Relaxed point defects in AsICa2 (R-3m)

Each is one defect in a periodic cell, named by the atoms that it adds and removes. Nearby atoms may have rearranged, and its site needn't be the most stable one. Unless it was free, the lattice is the bulk crystal's, which may come from another functional.

Na in place of one Ca atom (As12Ca23I12Na, charge +1), loosely relaxed in r2SCAN+rVV10:
48
Lattice="-8.7219 2.5178 -7.3884 -2.1805 -8.8122 -7.3884 -10.9023 1.2589 7.3884" pbc="T T T"
I -10.898 -3.671 -11.163
Na -11.324 -6.036 -9.214
Ca -8.788 -2.632 -8.889
Ca -6.562 -6.466 -8.833
Ca -13.12 -2.464 -8.809
As -9.098 -5.685 -7.44
As -4.415 -5.078 -7.376
As -17.499 -5.028 -7.413
As -13.242 -4.922 -7.375
As -10.847 -1.364 -7.388
As -6.593 -1.41 -7.407
Ca -10.996 -3.916 -5.967
Ca -4.278 -7.59 -5.93
Ca -6.507 -3.841 -5.877
Ca -19.618 -3.744 -5.946
Ca -15.361 -3.722 -5.933
Ca -13.027 -0.092 -5.931
Ca -8.697 -0.045 -5.935
Ca -8.405 -7.749 -5.611
I -10.972 1.213 -3.756
I -6.497 1.225 -3.777
I -15.257 -6.309 -3.679
I -17.485 -2.538 -3.662
I -13.085 -2.546 -3.661
I -8.721 -2.534 -3.701
I -4.353 -2.509 -3.699
I -10.897 -6.305 -3.626
I -6.468 -6.246 -3.637
I -15.275 1.151 -3.62
Ca -10.908 -1.154 -1.514
Ca -13.072 -5.038 -1.428
Ca -8.748 -4.992 -1.436
Ca -15.25 -1.322 -1.423
Ca -2.106 -1.318 -1.434
Ca -6.455 -1.14 -1.449
Ca -17.468 2.466 -1.432
Ca -13.121 2.551 -1.421
As -6.598 -3.662 0.007
As -10.865 -3.635 -0.001
As -13.036 0.023 -0.004
As -8.363 0.662 -0.041
As -19.583 3.762 0.011
As -4.239 -0.097 0.059
Ca -13.089 -2.477 1.44
Ca -15.285 1.256 1.426
Ca -10.872 1.43 1.413
Ca -8.695 -2.468 1.508
I -10.861 -1.229 3.659

Na in place of one Ca atom (As12Ca23I12Na, atomic moments summing to 0.5 μB), relaxed in r2SCAN+rVV10:
48
Lattice="-8.7219 2.5178 -7.3884 -2.1805 -8.8122 -7.3884 -10.9023 1.2589 7.3884" pbc="T T T"
I -10.9 -3.742 -11.112
Na -10.884 -6.254 -8.86
Ca -13.051 -2.528 -8.862
Ca -6.562 -6.292 -8.819
Ca -8.731 -2.552 -8.821
As -17.455 -5.025 -7.399
As -13.123 -5.03 -7.365
As -8.695 -5.036 -7.363
As -10.904 -1.273 -7.389
Ca -8.712 -7.532 -5.952
Ca -10.882 -3.813 -5.969
Ca -6.528 -3.78 -5.95
Ca -4.353 -7.555 -5.941
Ca -19.639 -3.784 -5.939
Ca -15.306 -3.797 -5.907
Ca -13.055 0.005 -5.926
Ca -8.721 0 -5.942
I -15.271 -6.305 -3.679
I -10.909 -6.303 -3.701
I -6.533 -6.293 -3.68
I -17.451 -2.525 -3.691
I -13.094 -2.537 -3.699
I -8.722 -2.515 -3.684
I -4.358 -2.523 -3.694
I -10.927 1.249 -3.71
I -6.514 1.241 -3.724
I -15.279 1.252 -3.694
Ca -8.733 -5.037 -1.458
Ca -10.925 -1.249 -1.467
Ca -6.519 -1.228 -1.485
Ca -13.091 2.513 -1.455
Ca -13.089 -5.036 -1.442
Ca -15.266 -1.264 -1.435
Ca -2.184 -1.268 -1.436
Ca -17.454 2.511 -1.442
As -15.256 -3.782 -0.008
As -10.892 -3.77 -0.006
As -6.54 -3.77 0.004
As -17.448 -0.003 -0.009
As -13.088 0.002 0.005
As -8.725 -0.036 0.021
As -4.363 -0.007 0.001
Ca -13.082 -2.531 1.444
Ca -15.281 1.27 1.442
Ca -8.746 -2.553 1.498
Ca -10.928 1.251 1.463
I -10.909 -1.258 3.705
As -10.905 1.257 7.382

Na in place of one Ca atom (As23Ca45I23Na, charge -1), relaxed in r2SCAN+rVV10:
92
Lattice="0 2.5178 14.7768 13.0828 -2.5178 7.3884 10.9023 11.33 0" pbc="T T T"
Ca 2.169 1.25 1.448
Ca 10.901 8.824 1.448
I 4.37 2.524 3.674
I 8.726 2.519 3.677
I 6.544 6.284 3.679
I 10.903 6.281 3.676
I 13.105 10.052 3.654
Ca 4.329 0.009 5.938
Ca 8.728 -0.006 5.929
Ca 6.539 3.777 5.933
Ca 10.908 3.775 5.938
Ca 15.267 3.777 5.938
Ca 8.748 7.576 5.939
Ca 13.058 7.571 5.941
Ca 17.445 7.556 5.934
Na 10.9 11.335 5.994
As 2.227 1.286 7.411
As 6.552 1.256 7.369
As 10.906 1.251 7.372
As 15.271 1.254 7.374
As 4.365 5.044 7.373
As 8.721 5.027 7.37
As 13.091 5.021 7.378
As 17.449 5.038 7.383
As 10.904 8.76 7.411
As 15.264 8.809 7.375
As 19.629 8.813 7.375
Ca 10.915 -1.268 8.837
Ca 4.372 2.522 8.83
Ca 8.728 2.513 8.814
Ca 13.087 2.498 8.83
Ca 17.444 2.52 8.821
Ca 6.549 6.299 8.813
Ca 10.905 6.282 8.832
Ca 15.258 6.298 8.819
Ca 19.64 6.304 8.833
Ca 8.763 10.097 8.78
Ca 13.046 10.095 8.78
Ca 17.44 10.071 8.813
I 13.084 0.028 11.04
I 21.777 7.536 11.044
I 8.717 0.004 11.063
I 2.178 3.789 11.079
I 6.548 3.778 11.073
I 10.901 3.778 11.072
I 15.275 3.781 11.069
I 13.092 7.549 11.085
I 8.71 7.554 11.083
I 17.437 7.555 11.069
I 10.904 11.329 11.086
I 15.275 11.326 11.08
Ca 10.911 1.226 13.324
Ca 15.259 1.226 13.324
Ca 6.539 1.254 13.324
Ca 4.359 5.034 13.317
Ca 8.724 5.037 13.317
Ca 13.087 5.03 13.32
Ca 17.45 5.039 13.321
Ca 6.544 8.819 13.322
Ca 10.901 8.811 13.318
Ca 15.263 8.813 13.32
Ca 19.653 8.826 13.33
Ca 13.085 12.589 13.313
As 0.001 2.515 14.755
As 4.357 2.523 14.76
As 8.717 2.526 14.758
As 13.084 2.518 14.763
As 6.541 6.298 14.762
As 10.903 6.293 14.765
As 15.263 6.294 14.769
As 19.625 6.298 14.766
As 8.726 10.072 14.762
As 13.075 10.071 14.761
As 17.428 10.073 14.766
As 21.758 10.101 14.8
Ca 13.084 -0.044 16.168
Ca 6.538 3.776 16.203
Ca 10.903 3.766 16.203
Ca 15.264 3.768 16.204
Ca 8.722 7.559 16.207
Ca 13.082 7.557 16.208
Ca 17.449 7.562 16.205
Ca 15.245 11.339 16.217
Ca 19.61 11.335 16.219
I 6.544 1.264 18.462
I 10.905 1.268 18.466
I 13.084 5.035 18.457
I 17.443 5.039 18.461
I 15.265 8.799 18.462
I 19.616 8.803 18.469
Ca 13.087 2.515 20.705
Ca 21.803 10.072 20.703
